Relaxed structures: I41/amd Sn(110) on Pnma PdGe(011)

9 cells of Sn(110) on 3 of PdGe(011), with [1-15] along [11-1]; the film is strained by +3.1% and +2.4% in the plane and −1.8% along its normal. The learned potential PET-MAD placed the film on the substrate, for up to three pairs of terminations. DFT then relaxed up to 6 Å on each side of the interface, with the rest of the substrate held and the rest of the film rigid, and the same atoms of each slab alone.

The interface (Ge48Pd48Sn54), relaxed in r2SCAN+rVV10:
150
Lattice="5.7658 7.217 0 -11.5315 7.217 0 0 0 35.84" pbc="T T F"
Ge -4.769 4.028 6.531
Ge 0.997 4.028 6.531
Ge -9.634 7.635 6.534
Ge -3.868 7.635 6.534
Ge 1.898 7.635 6.534
Ge -4.769 11.245 6.531
Pd -2.907 2.593 7.392
Pd -5.736 6.201 7.385
Pd 0.03 6.201 7.385
Pd -8.673 9.81 7.392
Pd -2.907 9.81 7.392
Pd -5.736 13.418 7.385
Pd 0.079 1.876 7.628
Pd -8.72 5.485 7.633
Pd -2.955 5.485 7.633
Pd 2.811 5.485 7.633
Pd -5.687 9.093 7.628
Pd 0.079 9.093 7.628
Ge -1.06 4.018 8.319
Ge -7.582 7.627 8.317
Ge -1.816 7.627 8.317
Ge 3.95 7.627 8.317
Ge -6.826 11.235 8.319
Ge -1.06 11.235 8.319
Ge -4.666 5.673 9.522
Ge 1.099 5.673 9.522
Ge -9.748 9.282 9.523
Ge -3.982 9.282 9.523
Ge 1.784 9.282 9.523
Ge -4.666 12.89 9.522
Pd -0.046 0.582 10.317
Pd -2.835 4.191 10.32
Pd 2.931 4.191 10.32
Pd -5.812 7.799 10.317
Pd -0.046 7.799 10.317
Pd -2.835 11.408 10.32
Pd 0.007 3.562 10.65
Pd -8.654 7.171 10.649
Pd -2.888 7.171 10.649
Pd 2.877 7.171 10.649
Pd -5.758 10.779 10.65
Pd 0.007 10.779 10.65
Ge -1.818 2.083 11.47
Ge -6.83 5.692 11.47
Ge -1.065 5.692 11.47
Ge -7.584 9.3 11.47
Ge -1.818 9.3 11.47
Ge -6.83 12.909 11.47
Ge -3.95 3.776 12.549
Ge 1.803 3.772 12.549
Ge 1.087 7.393 12.547
Ge -3.979 10.989 12.544
Ge -10.465 7.38 12.55
Ge -4.693 7.375 12.557
Pd -8.627 5.893 13.339
Pd 2.916 5.899 13.339
Pd -0.023 2.295 13.367
Pd -2.858 5.893 13.392
Pd -5.809 9.494 13.367
Pd -0.006 9.515 13.384
Pd -5.725 5.272 13.726
Pd 0.045 5.288 13.731
Pd -8.681 8.866 13.711
Pd -2.954 8.907 13.696
Pd 2.85 8.884 13.733
Pd -5.749 12.481 13.725
Ge -1.775 3.785 14.543
Ge -1.105 7.428 14.463
Ge -7.569 11.006 14.537
Ge -1.782 11.02 14.51
Ge -6.875 7.376 14.564
Ge 4.651 7.39 14.558
Ge 1.081 1.862 15.622
Ge 1.901 5.46 15.644
Ge -3.977 12.671 15.607
Ge -3.955 5.423 15.695
Ge -4.772 9.021 15.668
Ge 1.095 9.084 15.701
Pd -2.844 7.592 16.336
Pd -0.006 3.991 16.436
Pd -5.813 3.987 16.501
Pd -8.659 7.578 16.478
Pd 2.967 7.602 16.52
Pd -5.831 11.211 16.51
Pd 0.037 6.881 16.63
Pd -2.959 10.502 16.645
Pd -2.836 3.252 16.766
Pd -5.774 6.88 16.777
Pd -8.68 10.582 16.77
Pd -5.747 14.136 16.755
Ge -1.859 5.489 17.427
Ge -1.079 9.058 17.427
Ge -6.886 9.089 17.517
Ge -0.821 1.905 17.668
Ge -7.832 5.419 17.686
Ge 4.032 5.473 17.856
Sn 1.591 6.467 18.811
Sn -4.442 10.92 18.934
Sn -5.474 5.057 19.035
Sn -9.931 7.086 19.038
Sn 1.741 2.917 19.195
Sn -3.054 2.055 19.313
Sn -5.426 8.038 19.51
Sn -2.038 5.703 20.046
Sn -1.254 8.697 20.031
Sn -6.336 12.704 20.61
Sn -0.545 1.405 21.094
Sn -7.689 6.559 21.092
Sn 0.433 4.623 21.265
Sn -7.449 9.834 21.26
Sn -4.067 3.988 21.476
Sn -2.744 10.807 21.466
Sn 0.986 7.71 21.602
Sn -3.569 7.564 21.806
Sn -9.507 8.652 23.249
Sn 2.686 4.655 23.304
Sn -5.117 9.692 23.284
Sn -4.467 12.791 23.252
Sn -1.784 3.785 23.411
Sn -5.76 6.171 23.407
Sn 3.355 7.797 23.373
Sn -0.574 10.239 23.415
Sn -1.251 6.953 23.549
Sn 0.432 3.235 25.361
Sn -3.412 5.64 25.361
Sn 1.072 6.442 25.361
Sn 5.557 7.244 25.361
Sn -7.256 8.046 25.361
Sn -2.771 8.848 25.361
Sn 1.713 9.65 25.361
Sn -6.615 11.254 25.361
Sn -2.131 12.055 25.361
Sn -1.893 2.348 27.487
Sn -5.736 4.754 27.487
Sn -1.252 5.556 27.487
Sn 3.233 6.358 27.487
Sn -9.58 7.16 27.487
Sn -5.096 7.962 27.487
Sn -0.611 8.763 27.487
Sn -8.94 10.367 27.487
Sn -4.455 11.169 27.487
Sn 0.365 1.788 29.34
Sn -3.478 4.194 29.34
Sn 1.006 4.995 29.34
Sn -7.322 6.599 29.34
Sn -2.838 7.401 29.34
Sn 1.647 8.203 29.34
Sn -6.681 9.807 29.34
Sn -2.197 10.609 29.34
Sn -6.041 13.014 29.34

The strained slab of I41/amd Sn(110) alone (Sn54), relaxed in r2SCAN+rVV10:
54
Lattice="5.7658 7.217 0 -11.5315 7.217 0 0 0 23.04" pbc="T T F"
Sn -2.445 2.159 6.537
Sn 2.043 2.96 6.533
Sn -6.284 4.564 6.532
Sn -1.8 5.364 6.535
Sn 2.681 6.167 6.536
Sn -10.13 6.967 6.533
Sn -5.644 7.771 6.536
Sn -1.16 8.572 6.529
Sn -5.005 10.98 6.536
Sn -0.133 1.726 8.376
Sn -3.979 4.135 8.38
Sn 0.507 4.934 8.379
Sn -7.822 6.538 8.377
Sn -3.335 7.341 8.377
Sn 1.143 8.142 8.379
Sn -7.182 9.746 8.378
Sn -2.693 10.548 8.375
Sn -6.541 12.954 8.379
Sn -1.927 3.798 10.57
Sn 2.558 4.599 10.571
Sn -5.771 6.203 10.57
Sn -1.285 7.007 10.57
Sn 3.199 7.808 10.568
Sn -9.615 8.61 10.57
Sn -5.131 9.411 10.57
Sn -0.646 10.213 10.57
Sn -4.489 12.618 10.57
Sn 0.389 3.238 12.518
Sn -3.455 5.644 12.518
Sn 1.029 6.446 12.518
Sn 5.514 7.248 12.518
Sn -7.299 8.05 12.518
Sn -2.814 8.851 12.518
Sn 1.67 9.653 12.518
Sn -6.658 11.257 12.518
Sn -2.174 12.059 12.518
Sn -1.935 2.352 14.644
Sn -5.779 4.758 14.644
Sn -1.295 5.559 14.644
Sn 3.19 6.361 14.644
Sn -9.623 7.163 14.644
Sn -5.139 7.965 14.644
Sn -0.654 8.767 14.644
Sn -8.983 10.371 14.644
Sn -4.498 11.173 14.644
Sn 0.322 1.791 16.497
Sn -3.521 4.197 16.497
Sn 0.963 4.999 16.497
Sn -7.365 6.603 16.497
Sn -2.881 7.405 16.497
Sn 1.604 8.207 16.497
Sn -6.724 9.81 16.497
Sn -2.24 10.612 16.497
Sn -6.084 13.018 16.497
